Relaxed structures from a DFT study of PO adsorbed on Al-terminated RuAl(100)

They can include metastable forms and reference structures, such as a clean host or a free molecule. Learned potentials proposed many of the starting structures, and made any amorphous part.

A slab (Al48OPRu36), relaxed in rev-vdW-DF2 with the first 48 atoms held:
86
Lattice="10.7907 0 0 -4.1503 9.9606 0 0 0 25" pbc="T T F"
Al 0 0 6
Al 4.15 0.83 6
Al 8.3 1.66 6
Al 1.66 2.49 6
Al 5.81 3.32 6
Al -0.83 4.15 6
Al 3.32 4.98 6
Al 7.471 5.81 6
Al 0.83 6.64 6
Al 4.98 7.471 6
Al -1.66 8.3 6
Al 2.49 9.131 6
Ru 2.075 0.415 7.496
Ru 6.225 1.245 7.496
Ru -0.415 2.075 7.496
Ru 3.735 2.905 7.496
Ru 7.886 3.735 7.496
Ru 1.245 4.565 7.496
Ru 5.395 5.395 7.496
Ru -1.245 6.225 7.496
Ru 2.905 7.056 7.496
Ru 7.055 7.886 7.496
Ru 0.415 8.716 7.496
Ru 4.565 9.546 7.496
Al 0 0 8.993
Al 4.15 0.83 8.993
Al 8.3 1.66 8.993
Al 1.66 2.49 8.993
Al 5.81 3.32 8.993
Al -0.83 4.15 8.993
Al 3.32 4.98 8.993
Al 7.471 5.81 8.993
Al 0.83 6.64 8.993
Al 4.98 7.471 8.993
Al -1.66 8.3 8.993
Al 2.49 9.131 8.993
Ru 2.075 0.415 10.489
Ru 6.225 1.245 10.489
Ru -0.415 2.075 10.489
Ru 3.735 2.905 10.489
Ru 7.886 3.735 10.489
Ru 1.245 4.565 10.489
Ru 5.395 5.395 10.489
Ru -1.245 6.225 10.489
Ru 2.905 7.056 10.489
Ru 7.055 7.886 10.489
Ru 0.415 8.716 10.489
Ru 4.565 9.546 10.489
Al 10.783 -0.001 11.97
Al 4.129 0.835 11.961
Al 8.305 1.675 11.983
Al 1.666 2.487 11.982
Al 5.823 3.33 11.983
Al -0.813 4.149 11.976
Al 3.323 4.973 11.97
Al 7.463 5.826 11.977
Al 0.822 6.636 11.968
Al 4.976 7.475 11.982
Al -1.662 8.291 11.968
Al 2.503 9.113 11.961
Ru 2.074 0.404 13.526
Ru 6.217 1.232 13.45
Ru -0.446 2.058 13.543
Ru 7.927 3.797 13.498
Ru 1.263 4.561 13.524
Ru 5.391 5.361 13.543
Ru -1.254 6.212 13.532
Ru 2.896 7.05 13.526
Ru 7.044 7.901 13.524
Ru 0.411 8.709 13.513
Ru 3.768 2.904 13.571
Ru 4.551 9.575 13.571
Al -0.004 0.011 14.812
Al 4.168 0.815 14.783
Al 1.66 2.475 14.778
Al 3.331 4.981 14.812
Al 0.815 6.63 14.791
Al 4.966 7.465 14.778
Al -1.664 8.282 14.791
Al 2.47 9.141 14.783
Al 8.189 1.71 14.903
Al 5.899 3.236 14.903
Al -0.721 4.107 14.869
Al 7.389 5.894 14.869
O 7.212 2.723 16.306
P 8.187 4.187 16.259

A slab (Al48OPRu36), relaxed in rev-vdW-DF2 with the first 48 atoms held:
86
Lattice="10.7907 0 0 -4.1503 9.9606 0 0 0 25" pbc="T T F"
Al 0 0 6
Al 4.15 0.83 6
Al 8.3 1.66 6
Al 1.66 2.49 6
Al 5.81 3.32 6
Al -0.83 4.15 6
Al 3.32 4.98 6
Al 7.471 5.81 6
Al 0.83 6.64 6
Al 4.98 7.471 6
Al -1.66 8.3 6
Al 2.49 9.131 6
Ru 2.075 0.415 7.496
Ru 6.225 1.245 7.496
Ru -0.415 2.075 7.496
Ru 3.735 2.905 7.496
Ru 7.886 3.735 7.496
Ru 1.245 4.565 7.496
Ru 5.395 5.395 7.496
Ru -1.245 6.225 7.496
Ru 2.905 7.056 7.496
Ru 7.055 7.886 7.496
Ru 0.415 8.716 7.496
Ru 4.565 9.546 7.496
Al 0 0 8.993
Al 4.15 0.83 8.993
Al 8.3 1.66 8.993
Al 1.66 2.49 8.993
Al 5.81 3.32 8.993
Al -0.83 4.15 8.993
Al 3.32 4.98 8.993
Al 7.471 5.81 8.993
Al 0.83 6.64 8.993
Al 4.98 7.471 8.993
Al -1.66 8.3 8.993
Al 2.49 9.131 8.993
Ru 2.075 0.415 10.489
Ru 6.225 1.245 10.489
Ru -0.415 2.075 10.489
Ru 3.735 2.905 10.489
Ru 7.886 3.735 10.489
Ru 1.245 4.565 10.489
Ru 5.395 5.395 10.489
Ru -1.245 6.225 10.489
Ru 2.905 7.056 10.489
Ru 7.055 7.886 10.489
Ru 0.415 8.716 10.489
Ru 4.565 9.546 10.489
Al 4.175 0.834 11.972
Al 8.297 1.66 11.989
Al 1.662 2.491 11.954
Al 5.814 3.311 11.987
Al -0.842 4.15 11.966
Al 3.319 5.002 11.975
Al 7.465 5.801 11.972
Al 0.838 6.64 11.969
Al 4.978 7.459 11.974
Al -1.662 8.3 11.964
Al 2.484 9.148 11.995
Al 6.635 9.951 11.967
Ru 2.07 0.411 13.512
Ru -0.39 2.077 13.502
Ru 3.727 2.911 13.502
Ru 7.865 3.721 13.534
Ru 1.238 4.568 13.521
Ru 5.39 5.39 13.546
Ru -1.249 6.224 13.512
Ru 7.062 7.871 13.532
Ru 0.42 8.718 13.513
Ru 4.547 9.53 13.513
Ru 6.262 1.263 13.588
Ru 2.897 7.086 13.566
Al 4.136 0.832 14.763
Al 1.674 2.491 14.784
Al -0.848 4.144 14.779
Al 3.305 4.987 14.788
Al 7.475 5.784 14.8
Al 0.814 6.645 14.791
Al 4.98 7.486 14.801
Al -1.643 8.302 14.786
Al 6.625 9.947 14.771
Al 8.459 1.648 14.883
Al 5.737 3.339 14.905
Al 2.438 9.117 14.995
P 6.645 1.492 16.284
O 2.105 9.87 16.629
